Relaxed surfaces of Hg2Sm2W3SO16 (P1)

Miller indices refer to the conventional cell with roughly a = 5.1 Å, b = 7.8 Å, c = 9.7 Å, alpha = 104.4°, beta = 82.5°, gamma = 93.0°. A slab's termination, or an adsorbate's site, needn't be the most stable one. Unless it was free, the lattice is the bulk crystal's, which may come from another functional.

A (001) slab (8 Hg, 64 O, 4 S, 8 Sm and 12 W atoms), relaxed in r2SCAN+rVV10 with the first 50 atoms held:
96
Lattice="7.8521 0 0 0.409 10.0727 0 0 0 33.8121" pbc="T T F"
O 5.42 0.119 12.059
O 5.624 5.155 12.059
Sm 3.681 3.87 12.613
Sm 3.886 8.907 12.613
Sm 7.608 3.896 12.817
Sm 7.813 8.933 12.817
O 5.644 2.526 13.346
O 5.848 7.563 13.346
O 1.604 0.321 13.534
O 1.808 5.357 13.534
O 3.076 2.157 14.2
O 3.281 7.194 14.2
O 0.7 2.415 14.366
O 0.904 7.451 14.366
S 1.795 1.43 14.543
S 2 6.466 14.543
O 6.837 0.255 14.611
W 5.341 1.193 14.62
O 4.381 4.889 14.559
O 7.042 5.292 14.611
W 5.545 6.23 14.62
O 4.586 9.925 14.559
O 1.832 0.938 15.899
O 2.036 5.974 15.899
O 5.341 2.002 16.201
O 5.545 7.038 16.201
Hg 7.226 2.809 16.906
Hg 7.431 7.845 16.906
Hg 1.612 3.87 17.471
Hg 1.816 8.906 17.471
O 6.881 0.72 18.232
O 7.085 5.757 18.232
O 3.466 4.573 18.339
O 3.67 9.61 18.339
W 6.779 0.304 19.914
W 6.983 5.34 19.914
W 3.391 0.255 19.95
O 2.032 1.377 19.996
W 3.595 5.292 19.95
O 2.236 6.414 19.996
O 4.755 1.465 20.057
O 0.509 4.24 20.132
O 4.96 6.501 20.057
O 0.713 9.276 20.132
O 5.598 4.161 20.213
O 5.803 9.198 20.213
O 7.141 1.731 21.003
O 7.345 6.767 21.003
O 3.213 4.014 21.235
O 3.417 9.05 21.235
Hg 3.808 6.387 7.961
Hg 2.775 3.963 8.398
Hg 4.825 8.827 8.384
O 1.565 2.115 9.034
O 1.582 6.982 9.069
O 5.576 0.587 9.177
O 5.968 5.78 9.201
W 5.773 1.375 10.744
W 1.354 1.475 10.674
W 1.509 6.536 10.742
O 4.418 2.513 10.809
O 7.133 2.605 10.831
W 6.053 6.432 10.8
O 4.686 7.59 10.821
O 2.701 0.354 10.894
O 2.861 5.382 10.926
O 7.415 7.676 10.899
O 7.827 0.291 10.981
O 7.991 5.335 11.081
O 1.688 2.826 11.844
O 1.924 7.934 11.847
Sm 1.257 2.717 21.789
Sm 1.459 7.773 21.773
Sm 5.217 2.773 21.974
Sm 5.425 7.789 22.025
O 3.222 1.374 22.567
O 3.467 6.451 22.586
O 7.22 4.197 22.659
O 7.424 9.29 22.664
O 0.955 5.942 23.287
O 0.695 0.975 23.354
O 6.169 1.328 23.548
O 6.44 6.315 23.533
S 7.229 0.29 23.731
S 7.457 5.269 23.715
O 2.178 8.725 23.748
W 2.887 0.013 23.812
O 1.972 3.655 23.758
W 2.953 5.17 23.842
O 4.811 9.216 23.752
O 4.569 4.121 23.943
O 7.539 4.743 25.029
O 7.668 9.836 25.049
Hg 3.963 2.524 25.119
O 2.883 5.796 25.416
O 2.949 0.778 25.474

A (001) slab (8 Hg, 64 O, 4 S, 8 Sm and 12 W atoms), relaxed in r2SCAN+rVV10 with the first 44 atoms held:
96
Lattice="7.8521 0 0 0.409 10.0727 0 0 0 33.2467" pbc="T T F"
O 5.644 2.526 12.781
O 5.848 7.563 12.781
O 1.604 0.321 12.968
O 1.808 5.357 12.968
O 3.076 2.157 13.635
O 3.281 7.194 13.635
O 0.7 2.415 13.801
O 0.904 7.451 13.801
O 6.837 0.255 14.046
S 1.795 1.43 13.978
O 4.381 4.889 13.993
O 7.042 5.292 14.046
S 2 6.466 13.978
O 4.586 9.925 13.993
W 5.341 1.193 14.055
W 5.545 6.23 14.055
O 1.832 0.938 15.334
O 2.036 5.974 15.334
O 5.341 2.002 15.636
O 5.545 7.038 15.636
Hg 7.226 2.809 16.341
Hg 7.431 7.845 16.341
Hg 1.612 3.87 16.906
Hg 1.816 8.906 16.906
O 6.881 0.72 17.666
O 7.085 5.757 17.666
O 3.466 4.573 17.774
O 3.67 9.61 17.774
W 6.779 0.304 19.348
W 6.983 5.34 19.348
W 3.391 0.255 19.385
O 2.032 1.377 19.43
W 3.595 5.292 19.385
O 2.236 6.414 19.43
O 4.755 1.465 19.492
O 4.96 6.501 19.492
O 0.509 4.24 19.567
O 5.598 4.161 19.648
O 5.803 9.198 19.648
O 0.713 9.276 19.567
O 7.141 1.731 20.437
O 7.345 6.767 20.437
O 3.213 4.014 20.67
O 3.417 9.05 20.67
Hg 3.669 9.191 7.435
O 1.481 2.004 8.514
O 1.631 6.897 8.497
O 5.839 0.652 8.61
O 5.879 5.854 8.555
Hg 4.959 4.052 8.889
W 1.354 1.536 10.148
O 4.453 2.505 10.139
W 1.684 6.417 10.128
W 5.921 1.279 10.183
W 5.967 6.555 10.238
O 7.142 2.687 10.269
O 3.02 5.228 10.286
O 4.497 7.513 10.307
O 7.179 7.842 10.296
O 2.687 0.404 10.425
O 8.017 5.47 10.52
O 7.767 0.372 10.552
O 1.877 7.87 11.235
O 1.709 2.944 11.275
O 5.392 0.072 11.476
O 5.643 5.187 11.482
Sm 3.835 8.941 12.037
Sm 3.691 3.852 12.089
Sm 7.621 3.925 12.229
Sm 7.823 8.928 12.261
Sm 1.257 2.717 21.223
Sm 1.461 7.772 21.21
Sm 5.216 2.772 21.41
Sm 5.422 7.788 21.458
O 3.22 1.382 22.003
O 3.464 6.451 22.027
O 7.221 4.188 22.099
O 7.427 9.288 22.104
O 0.952 5.939 22.72
O 0.702 0.971 22.789
O 6.177 1.329 22.985
O 6.436 6.308 22.957
S 7.457 5.267 23.148
W 2.886 0.018 23.247
S 7.234 0.29 23.168
O 1.972 3.653 23.192
O 2.184 8.723 23.185
O 4.816 9.23 23.172
W 2.953 5.167 23.282
O 4.57 4.123 23.387
O 7.534 4.751 24.467
O 7.675 9.837 24.487
Hg 3.974 2.523 24.567
O 2.959 0.774 24.912
O 2.863 5.79 24.857
Hg 5.426 7.641 25.947

A (102) slab (6 Hg, 48 O, 3 S, 6 Sm and 9 W atoms), relaxed in r2SCAN+rVV10 with the first 24 atoms held:
72
Lattice="7.8521 0 0 -2.0027 12.8046 0 0 0 25.5049" pbc="T T F"
O 0.7 9.466 11.339
O 5.42 6.211 11.375
O 3.076 9.167 11.408
O 1.236 1.762 11.64
S 1.795 8.906 12.169
O 1.604 7.409 12.259
O 4.239 3.484 12.4
O 6.962 3.589 12.38
W 5.341 8.796 12.392
Hg 1.612 12.706 12.463
O 5.469 1.014 12.564
Sm 3.477 5.712 12.683
O 1.496 4.453 12.849
Sm -0.449 5.877 12.807
Hg -0.626 11.561 12.828
O 5.341 10.493 12.916
W 1.134 2.677 13.112
O -1.015 8.135 13.058
W 5.598 2.669 13.173
O 4.177 7.817 13.31
O 1.832 9.534 13.467
O 2.511 2.066 14.053
O -0.251 2.069 14.166
O 5.439 5.3 14.157
O 1.232 12.68 7.456
O 1.38 5.298 8.024
O 3.543 12.055 7.984
O 5.669 10.414 8.165
S 2.129 12.197 8.481
O -0.07 0.889 8.719
O -0.706 7.25 8.69
O 4.437 7.196 8.816
O 1.759 10.704 8.769
Hg 1.741 1.945 8.938
O 5.582 4.703 8.929
Hg 3.799 3.446 9.022
O 1.749 8.026 9.09
Sm 3.691 9.375 9.186
Sm -0.196 9.482 9.22
W 5.534 11.954 9.192
W 1.346 6.251 9.444
W 5.796 6.339 9.562
O 4.054 0.147 9.725
O -0.785 11.604 10.026
O 2.709 5.613 10.407
O 4.359 11.472 10.399
O -0.083 5.756 10.519
O 5.668 8.8 10.551
O 0.58 5.914 14.938
O 5.175 2.71 14.974
O 2.956 5.515 15.056
O 4.497 12.758 15.244
O -0.954 11.098 15.505
O 1.744 12.714 15.639
S 1.634 5.322 15.807
O 1.408 3.824 15.883
W 5.13 5.14 16.001
Sm 3.226 2.101 16.237
Sm 7.094 2.225 16.347
W 3.299 12.318 16.443
Hg -0.809 7.972 16.456
Hg 1.286 9.401 16.507
O 6.659 4.45 16.574
O 5.232 6.794 16.637
O 3.001 10.544 16.735
O 1.201 1.056 16.802
O 4.034 4.116 16.984
W -1.122 12.014 16.985
O 1.669 5.941 17.095
O 5.237 1.141 17.386
O 5.065 11.94 17.678
O 0.016 11.347 18.107

A (011) slab (6 Hg, 48 O, 3 S, 6 Sm and 9 W atoms), relaxed in r2SCAN+rVV10 with the first 27 atoms held:
72
Lattice="5.0405 0 0 -1.5574 13.7267 0 0 0 30.9259" pbc="T T F"
O 2.951 11.377 12.571
O 1.266 9.149 12.707
O 3.813 6.25 12.975
O 2.024 4.173 13.335
O 4.336 0.315 13.517
O 0.723 12.75 13.475
Sm 0.706 2.367 14.123
W 3.09 5.247 14.24
S 1.663 13.476 14.366
Hg 0.383 10.055 14.468
O 2.442 0.908 14.946
O 4.383 4.143 14.974
O 1.826 6.153 15.197
O 2.484 8.975 15.28
O 2.153 12.611 15.411
O 4.138 6.594 15.804
O 4.7 1.556 16.01
O 1.969 3.376 16.016
Hg -0.767 11.308 16.354
W 2.905 7.788 16.474
W 3.313 2.339 16.797
Sm 0.52 5.148 16.898
O 1.464 7.286 17.487
O 3.948 8.699 17.586
O 4.189 3.485 17.816
O 2.505 1.258 17.951
O 3.495 12.085 18.219
O 4.155 0.341 7.829
O 0.617 8.283 7.782
O 2.798 9.272 8.04
O 0.915 11.931 8.132
S 1.83 8.306 8.597
O 2.435 7.034 8.925
Sm -0.409 10.312 8.975
W 1.889 13.124 9.046
O 3.194 11.949 9.807
O 2.114 0.343 9.936
O 1.28 8.959 9.911
O 2.505 3.313 10.144
O 4.403 0.78 10.564
Hg 1.106 5.019 10.554
Hg -0.507 7.084 10.886
O 3.61 9.254 10.901
O 0.762 11.273 10.891
W 3.145 2.006 11.175
W 2.129 10.187 11.561
Sm -0.724 13.073 11.661
O 1.815 1.453 12.266
O 4.255 2.853 12.253
O 1.623 9.983 18.462
O 1.959 4.827 18.732
O 4.013 6.133 18.795
Sm 0.366 8.227 19.4
W 2.728 11.004 19.395
S 2.854 5.611 19.604
Hg 1.727 1.587 20.241
O 2.096 6.741 20.179
O -0.907 10.141 20.195
Hg -0.209 3.204 20.374
O 1.738 12.003 20.47
O 3.341 4.762 20.708
O 1.685 9.296 21.149
O 3.527 1.016 21.201
O -0.659 7.579 21.327
O -0.871 12.789 21.592
W 3.024 8.408 22.144
Sm 0.379 11.02 22.142
W 2.777 13.644 22.393
O 3.755 9.749 23.086
O 1.715 12.464 23.24
O 2.278 7.363 23.262
O 0.001 0.925 23.575

A (1-14) slab (10 Hg, 80 O, 5 S, 10 Sm and 15 W atoms), relaxed in r2SCAN+rVV10 with the first 64 atoms held:
120
Lattice="9.157 0 0 -2.626 17.5794 0 0 0 30.6049" pbc="T T F"
O 3.762 2.531 12.175
O 5.35 11.427 12.238
O -2.124 17.303 12.164
Hg 7.089 8.701 12.352
S 3.312 3.938 12.497
O 6.169 3.939 12.514
O 5.959 6.874 12.645
O -1.66 14.224 12.595
W 0.092 14.039 12.655
Sm 2.852 0.153 12.79
O 2.386 14.311 12.797
O 6.581 1.194 13.774
Sm 6.117 15.765 13.754
W -0.154 1.789 13.902
O 1.611 1.818 13.874
O 3.613 4.312 13.858
O 2.979 8.942 13.885
W 5.494 11.96 13.884
Hg 1.817 7.118 13.984
O 3.166 11.913 14.081
O 5.012 13.715 14.087
O 7.25 11.936 14.155
O 0.476 13.62 14.418
O -0.661 16.111 14.402
O 3.735 16.426 14.429
O 4.455 0.349 14.486
O 7.949 7.743 14.493
Hg 0.532 5.017 14.607
S 5.911 0.254 14.752
O 8.768 0.256 14.769
O 0.939 10.541 14.849
O 8.558 3.19 14.899
W 2.691 10.355 14.909
Sm 2.825 14.049 15.044
O 4.986 10.627 15.051
Sm -0.44 12.081 16.008
O 6.554 15.09 16.029
O 6.212 0.628 16.112
O 5.578 5.258 16.14
W -1.064 8.276 16.139
O 1.584 15.714 16.129
Hg 4.416 3.434 16.238
W -0.181 15.685 16.157
O 5.765 8.229 16.335
O 7.611 10.032 16.341
O 0.692 8.253 16.409
O 1.392 4.059 16.747
O 3.075 9.936 16.672
O 1.938 12.428 16.656
O 6.334 12.743 16.683
O 4.428 14.245 16.74
Hg 3.131 1.334 16.861
S 5.885 14.15 17.006
O -0.416 14.151 17.023
O 3.538 6.857 17.103
W 5.29 6.672 17.164
O -0.626 17.086 17.153
O 7.585 6.943 17.305
Sm 5.424 10.366 17.298
Sm 2.159 8.398 18.263
O -0.003 11.406 18.283
W 2.418 12.001 18.411
O 4.184 12.03 18.383
O 6.185 14.524 18.366
O 2.719 1.445 7.828
O -2.215 16.876 9.231
W 2.991 2.087 9.383
O 2.213 3.71 9.448
O -0.006 2.081 9.604
O 4.768 2.124 9.63
Hg 6.238 14.997 9.565
O 2.763 15.026 10.001
O 7.151 5.141 10.161
O 7.402 0.259 10.542
W -0.007 0.515 10.509
O 2.159 0.962 10.618
Sm 0.313 4.031 10.646
Hg 5.587 12.852 10.672
Sm 6.022 1.862 11.519
O 3.892 4.848 11.518
O 0.366 12.592 11.637
W 2.927 15.612 11.602
O 0.521 15.569 11.783
O 2.372 17.368 11.792
W 6.786 5.434 11.886
O 4.689 15.489 11.881
Hg -0.641 10.769 12.031
O 8.536 2.197 12.091
O 1.807 3.943 12.304
O -0.658 5.444 12.373
O 7.231 3.369 17.713
W 1.586 4.583 18.407
O 1.019 6.302 18.467
O 3.332 4.177 18.687
O 4.522 8.755 18.837
O -0.244 9.045 18.828
O 5.618 6.166 18.881
O 7.018 10.572 18.934
O 2.192 10.471 19.246
O 0.392 3.653 19.331
S -0.7 10.449 19.256
Hg 3.223 15.139 19.347
W 7.411 3.056 19.395
O 2.031 13.409 19.447
Hg 4.553 17.282 19.438
Sm 8.033 6.752 19.638
O 8.23 1.425 19.732
O 5.727 2.638 19.886
O 7.295 4.661 20.337
Sm 4.733 4.691 20.435
O 2.712 7.666 20.447
O 6.763 8.338 20.49
W 4.981 8.253 20.639
O -0.368 10.738 20.603
O 2.412 5.306 20.838
O 0.566 6.832 21.155
S 2.018 6.661 21.393
O 4.942 6.623 21.466
O 4.578 9.491 21.725
O 2.396 6.841 22.747
